Relaxed structures: P63/mmc Zr(10-10) on Pnma Ir2Si(001)

5 cells of Zr(10-10) on 4 of Ir2Si(001), with [2-423] along [010]; the film is strained by +4.8% and −4.0% in the plane and −0.1% along its normal. The learned potential PET-MAD placed the film on the substrate, for up to three pairs of terminations. DFT then relaxed up to 6 Å on each side of the interface, with the rest of the substrate held and the rest of the film rigid, and the same atoms of each slab alone.

The interface (Ir64Si32Zr50), relaxed in r2SCAN+rVV10:
146
Lattice="-7.9528 0 0 -3.9764 -10.5294 0 0 0 40.96" pbc="T T F"
Ir -10.932 -8.88 6.738
Ir -6.955 -8.88 6.738
Ir -6.955 -3.615 6.738
Ir -2.979 -3.615 6.738
Si -6.957 -6.469 6.89
Si -2.98 -6.469 6.89
Si -6.957 -1.205 6.89
Si -2.98 -1.205 6.89
Ir -8.943 -10.454 7.5
Ir -4.966 -10.454 7.5
Ir -8.943 -5.19 7.5
Ir -4.966 -5.19 7.5
Ir -8.946 -7.746 8.229
Ir -4.97 -7.746 8.229
Ir -4.97 -2.481 8.229
Ir -0.993 -2.481 8.229
Si -10.936 -8.965 9.076
Si -6.96 -8.965 9.076
Si -6.96 -3.7 9.076
Si -2.983 -3.7 9.076
Ir -6.957 -6.134 9.308
Ir -2.981 -6.134 9.308
Ir -6.957 -0.869 9.308
Ir -2.981 -0.869 9.308
Ir -8.946 -9.684 10.349
Ir -4.97 -9.684 10.349
Ir -8.946 -4.419 10.349
Ir -4.97 -4.419 10.349
Si -8.946 -6.831 10.581
Si -4.97 -6.831 10.581
Si -4.97 -1.566 10.581
Si -0.993 -1.566 10.581
Ir -10.934 -8.032 11.366
Ir -6.957 -8.032 11.366
Ir -6.957 -2.767 11.366
Ir -2.981 -2.767 11.366
Ir -6.959 -5.389 12.085
Ir -2.982 -5.389 12.085
Ir -6.959 -0.125 12.085
Ir -2.982 -0.125 12.085
Si -8.947 -9.446 12.847
Si -4.971 -9.446 12.847
Si -8.947 -4.181 12.847
Si -4.971 -4.181 12.847
Ir -8.947 -7.051 13.055
Ir -4.971 -7.051 13.055
Ir -4.971 -1.786 13.055
Ir -0.994 -1.786 13.055
Ir -10.935 -8.743 14.184
Ir -6.959 -8.743 14.184
Ir -6.959 -3.479 14.184
Ir -2.982 -3.479 14.184
Si -6.959 -6.348 14.392
Si -2.982 -6.348 14.392
Si -6.959 -1.083 14.392
Si -2.982 -1.083 14.392
Ir -8.947 -10.405 15.154
Ir -4.971 -10.405 15.154
Ir -8.947 -5.14 15.154
Ir -4.971 -5.14 15.154
Ir -8.945 -7.787 15.905
Ir -4.97 -7.812 15.883
Ir -4.979 -2.51 15.949
Ir -1.003 -2.49 15.89
Si -6.937 -3.829 16.571
Si -6.941 -8.974 16.72
Si -2.998 -3.721 16.719
Si -10.938 -8.904 16.759
Ir -6.954 -6.16 16.836
Ir -6.978 -0.734 16.814
Ir -2.979 -6.139 16.859
Ir -2.979 -0.852 16.877
Ir -8.914 -4.439 17.928
Ir -8.909 -9.607 17.988
Ir -4.952 -4.539 18.023
Ir -5.042 -9.613 18.133
Si -4.934 -6.93 18.099
Si -1.009 -1.448 18.164
Si -9.028 -6.754 18.256
Si -4.922 -1.432 18.26
Ir -6.934 -2.662 18.673
Ir -2.98 -2.708 19.017
Ir -10.889 -8.043 19.085
Ir -7.018 -7.707 19.148
Ir -7.147 -5.146 19.998
Ir -6.525 -0.236 19.956
Si -8.822 -3.338 20.077
Si -4.968 -3.925 20.305
Si -6.078 -9.432 20.384
Si -8.894 -9.046 20.393
Ir -4.703 -6.383 20.403
Ir -3.745 -0.554 20.424
Ir -2.709 -4.711 20.828
Ir -1.061 -0.963 20.898
Ir -9.118 -6.844 20.97
Ir -6.753 -2.69 21.328
Zr -3.692 -8.882 21.689
Zr -6.463 -7.167 22.043
Zr -2.963 -2.561 22.165
Zr -5.412 -0.577 22.41
Zr -8.422 -4.675 22.453
Zr -3.43 -6.086 23.042
Zr -6.466 -10.076 23.143
Zr -8.983 -7.946 23.334
Zr -5.58 -3.863 23.399
Zr -8.123 -1.631 23.409
Zr -4.958 -7.932 25.017
Zr -10.602 -9.947 25.089
Zr -7.304 -5.843 25.145
Zr -1.838 -3.726 25.114
Zr -4.15 -1.587 25.1
Zr -7.745 -8.991 26.021
Zr -6.948 -2.678 26.031
Zr -10.127 -6.863 26.059
Zr -4.557 -4.756 26.091
Zr -1.381 -0.557 26.074
Zr -3.757 -8.981 27.866
Zr -6.143 -6.875 27.866
Zr -8.529 -4.769 27.866
Zr -2.962 -2.664 27.866
Zr -5.348 -0.558 27.866
Zr -6.544 -10.031 28.831
Zr -8.93 -7.925 28.831
Zr -3.363 -5.819 28.831
Zr -5.749 -3.713 28.831
Zr -8.135 -1.607 28.831
Zr -10.512 -10.037 30.658
Zr -4.945 -7.931 30.658
Zr -7.331 -5.825 30.658
Zr -1.764 -3.719 30.658
Zr -4.15 -1.613 30.658
Zr -7.731 -8.978 31.6
Zr -10.117 -6.873 31.6
Zr -4.55 -4.767 31.6
Zr -6.935 -2.661 31.6
Zr -1.369 -0.555 31.6
Zr -3.755 -8.979 33.353
Zr -6.141 -6.873 33.353
Zr -8.527 -4.767 33.353
Zr -2.96 -2.661 33.353
Zr -5.346 -0.555 33.353
Zr -6.544 -10.034 34.252
Zr -8.93 -7.928 34.252
Zr -3.363 -5.822 34.252
Zr -5.749 -3.717 34.252
Zr -8.135 -1.611 34.252

The strained slab of P63/mmc Zr(10-10) alone (Zr50), relaxed in r2SCAN+rVV10:
50
Lattice="-7.9528 0 0 -3.9764 -10.5294 0 0 0 25.6" pbc="T T F"
Zr -3.849 -9.004 6.938
Zr -6.247 -7 6.927
Zr -8.63 -4.777 6.917
Zr -3.066 -2.779 6.94
Zr -5.447 -0.606 6.906
Zr -6.641 -10.09 7.795
Zr -9.018 -7.971 7.795
Zr -3.454 -5.863 7.79
Zr -5.847 -3.756 7.799
Zr -8.22 -1.647 7.792
Zr -10.598 -10.075 9.544
Zr -7.425 -5.863 9.53
Zr -4.245 -1.658 9.545
Zr -5.037 -7.975 9.556
Zr -1.85 -3.757 9.562
Zr -7.818 -9.015 10.527
Zr -10.208 -6.914 10.524
Zr -4.64 -4.806 10.521
Zr -7.026 -2.7 10.531
Zr -1.459 -0.595 10.523
Zr -3.84 -9.019 12.338
Zr -6.226 -6.913 12.338
Zr -8.612 -4.807 12.338
Zr -3.045 -2.701 12.338
Zr -5.431 -0.596 12.338
Zr -6.628 -10.069 13.304
Zr -9.014 -7.963 13.304
Zr -3.447 -5.857 13.304
Zr -5.832 -3.751 13.304
Zr -8.218 -1.645 13.304
Zr -10.595 -10.075 15.13
Zr -5.028 -7.969 15.13
Zr -7.414 -5.863 15.13
Zr -1.847 -3.757 15.13
Zr -4.233 -1.651 15.13
Zr -7.814 -9.016 16.072
Zr -10.2 -6.91 16.072
Zr -4.633 -4.804 16.072
Zr -7.019 -2.699 16.072
Zr -1.452 -0.593 16.072
Zr -3.838 -9.017 17.825
Zr -6.224 -6.911 17.825
Zr -8.61 -4.805 17.825
Zr -3.043 -2.699 17.825
Zr -5.429 -0.593 17.825
Zr -6.627 -10.072 18.724
Zr -9.013 -7.966 18.724
Zr -3.446 -5.86 18.724
Zr -5.832 -3.754 18.724
Zr -8.218 -1.649 18.724
